Relaxed surfaces of SbPNa6 (I41/amd)

Miller indices refer to the conventional cell with roughly a = 7.1 Å, c = 14.3 Å. A slab's termination, or an adsorbate's site, needn't be the most stable one. Unless it was free, the lattice is the bulk crystal's, which may come from another functional.

A (112) slab (36 Na, 6 P and 6 Sb atoms), relaxed in r2SCAN:
48
Lattice="8.8902 0 0 0 10.1459 0 0 0 26.9303" pbc="T T F"
Na 4.605 2.695 7.875
Na 0.16 9.988 7.875
Na 1.493 2.983 8.124
Na 5.938 9.699 8.124
Na 6.352 5.447 8.227
Na 1.907 7.235 8.227
Sb 3.041 0.056 9.171
Sb 7.486 2.481 9.171
P 3.222 4.947 9.415
P 7.667 7.736 9.415
Na 0.237 5.273 10.044
Na 4.682 7.409 10.044
Na 4.575 2.624 10.647
Na 0.13 10.059 10.647
Na 1.465 2.678 11.152
Na 5.91 10.004 11.152
Na 6.347 5.147 11.43
Na 1.902 7.535 11.43
Na 3.273 4.921 12.386
Na 7.718 7.761 12.386
Na 3.067 0.146 12.544
Na 7.512 2.39 12.544
P 0.206 0.043 13.465
P 4.651 2.494 13.465
Sb 0.206 5.054 13.465
Sb 4.651 7.628 13.465
Na 6.235 0.146 14.386
Na 1.79 2.39 14.386
Na 6.029 4.921 14.544
Na 1.584 7.761 14.544
Na 2.955 5.147 15.5
Na 7.4 7.535 15.5
Na 7.837 2.678 15.778
Na 3.392 10.004 15.778
Na 4.727 2.624 16.283
Na 0.282 10.059 16.283
Na 0.175 5.273 16.886
Na 4.62 7.409 16.886
P 6.08 4.947 17.515
P 1.635 7.736 17.515
Sb 6.261 0.056 17.76
Sb 1.816 2.481 17.76
Na 2.95 5.447 18.703
Na 7.395 7.235 18.703
Na 7.809 2.983 18.807
Na 3.364 9.699 18.807
Na 4.697 2.695 19.056
Na 0.252 9.988 19.056

A (101) slab (24 Na, 4 P and 4 Sb atoms), relaxed in r2SCAN with the first 10 atoms held:
32
Lattice="7.1742 0 0 -3.5871 8.1344 0 0 0 27.698" pbc="T T F"
Na 1.794 0.745 12.448
Na 5.381 0.745 12.448
Na 3.587 6.248 12.894
P 0 6.553 13.044
Na -1.561 4.123 13.849
Na 1.561 4.123 13.849
P 0 1.694 14.654
Na 3.587 1.999 14.804
Na -1.794 7.502 15.25
Na 1.794 7.502 15.25
Na -1.876 6.645 7.596
Na 1.872 6.647 7.587
P 0 4.966 8.524
Na 1.687 2.753 8.724
Na 5.486 2.756 8.726
Sb -0.002 0.115 9.656
Na 0.003 8.122 10.098
Na -1.75 5.633 10.608
Na 1.76 5.634 10.598
Na 0.004 3.069 11.265
Sb 3.584 3.171 11.455
Sb 3.59 5.076 16.243
Na -0.004 5.177 16.433
Na 1.75 2.613 17.09
Na 5.414 2.613 17.1
Na -0.003 0.125 17.6
Sb 0.002 8.132 18.042
Na -1.687 5.494 18.974
Na 1.688 5.491 18.972
P 0 3.281 19.174
Na 1.876 1.601 20.102
Na 5.302 1.6 20.111

A (110) slab (36 Na, 6 P and 6 Sb atoms), relaxed in r2SCAN with the first 16 atoms held:
48
Lattice="8.8902 0 0 -3.1007 8.3319 0 0 0 27.8314" pbc="T T F"
Na 4.3 2.989 12.483
Na 1.49 5.343 12.483
P 4.445 0 12.647
Na 1.168 2.277 12.647
Sb -1.55 4.166 12.647
Na 4.621 6.055 12.647
Na 7.297 0.906 12.812
Na -1.508 7.426 12.812
Na 2.852 0.906 15.019
Na 2.937 7.426 15.019
P 0 0 15.184
Na 5.614 2.277 15.184
Sb 2.895 4.166 15.184
Na 0.176 6.055 15.184
Na -0.145 2.989 15.348
Na 5.935 5.343 15.348
Na 6.755 1.881 6.241
Na -0.965 6.45 6.241
Sb 4.445 0 7.417
Na 4.45 3.277 7.75
P -1.55 4.166 7.725
Na 1.339 5.055 7.75
Na 1.485 1.427 7.84
Na 4.304 6.905 7.84
Na 6.496 1.811 9.528
Na -0.706 6.521 9.528
Na 0.087 3.344 10.029
P 2.895 4.166 10.006
Na 5.702 4.988 10.029
Sb 0 0 10.173
Na 3.194 1.165 10.32
Na 2.595 7.166 10.32
Na 7.639 1.165 17.512
Na -1.85 7.166 17.512
Sb 4.445 0 17.659
Na 4.532 3.344 17.802
P -1.55 4.166 17.825
Na 1.257 4.988 17.802
Na 2.05 1.811 18.304
Na 3.739 6.521 18.304
Na 5.93 1.427 19.991
Na -0.141 6.905 19.991
Na 0.005 3.277 20.082
P 2.895 4.166 20.106
Na 5.784 5.055 20.082
Sb 0 0 20.414
Na 2.31 1.881 21.591
Na 3.48 6.45 21.591

A (111) slab (60 Na, 10 P and 10 Sb atoms), relaxed in r2SCAN with the first 32 atoms held:
80
Lattice="10.1459 0 0 -5.073 15.4576 0 0 0 27.775" pbc="T T F"
Na 7.445 6.902 11.647
Na -0.165 14.63 11.647
Na 0 8.359 11.979
P 2.536 0.951 12.091
Sb 7.609 0.951 12.091
Na 5.073 9 12.202
Na 4.908 2.729 12.534
Na 2.372 10.458 12.534
Na 0.165 2.621 12.845
Na -2.372 10.35 12.845
Na 7.609 4.078 13.177
P 0 12.128 13.289
Sb 5.073 12.128 13.289
Na 2.536 4.72 13.4
Na 5.237 6.177 13.732
Na -2.372 13.906 13.732
Na -0.165 6.069 14.043
Na 2.372 13.798 14.043
Na 5.073 15.255 14.375
P -2.536 7.847 14.487
Sb 2.536 7.847 14.487
Na 5.073 0.439 14.598
Na 2.372 1.897 14.93
Na -0.165 9.625 14.93
Na 7.774 1.789 15.241
Na 5.237 9.517 15.241
Na 2.536 10.975 15.573
P 0 3.567 15.684
Sb 5.073 3.567 15.684
Na -2.536 11.616 15.796
Na 7.774 5.345 16.128
Na 0.165 13.073 16.128
Na 2.851 14.824 7.386
Na -3.035 12.277 7.578
Na -0.063 10.556 7.902
Na 2.945 11.755 8.008
Sb 0.063 13.685 8.397
P 5.055 13.833 8.748
Na 7.482 6.352 8.908
Na 0.48 7.611 9.011
Na 4.707 8.026 9.033
Na -2.623 15.243 8.987
Sb -2.504 9.435 9.543
Na 5.538 1.065 9.578
P 2.419 9.537 9.751
Na -0.202 1.531 9.918
Na 4.893 11.241 10.138
Na 7.38 3.618 10.348
Na 2.755 3.66 10.336
Na 2.677 13.738 10.475
Na 0.313 11.331 10.599
Na -2.504 12.529 10.643
Sb -0.062 5.097 10.805
P 5.158 5.28 10.904
Na 2.738 6.942 11.198
Na -4.765 14.597 11.468
Na 2.229 5.378 16.307
Na 4.871 13.033 16.577
P 2.451 14.695 16.871
Sb -2.474 14.878 16.97
Na -0.033 7.446 17.132
Na 7.296 8.644 17.176
Na 4.932 6.237 17.3
Na -0.218 0.858 17.439
Na 5.302 0.9 17.427
Na 2.716 8.734 17.637
Na 2.738 2.986 17.857
P 5.191 10.438 18.025
Na 7.145 3.453 18.197
Sb -0.032 10.54 18.232
Na 2.902 11.949 18.742
Na 0.087 4.732 18.788
Na -3.017 12.364 18.764
Na 0.127 13.623 18.867
P 2.554 6.142 19.027
Sb 7.547 6.29 19.378
Na 4.664 8.22 19.767
Na -2.474 9.419 19.873
Na 0.498 7.699 20.197
Na 4.759 5.151 20.389
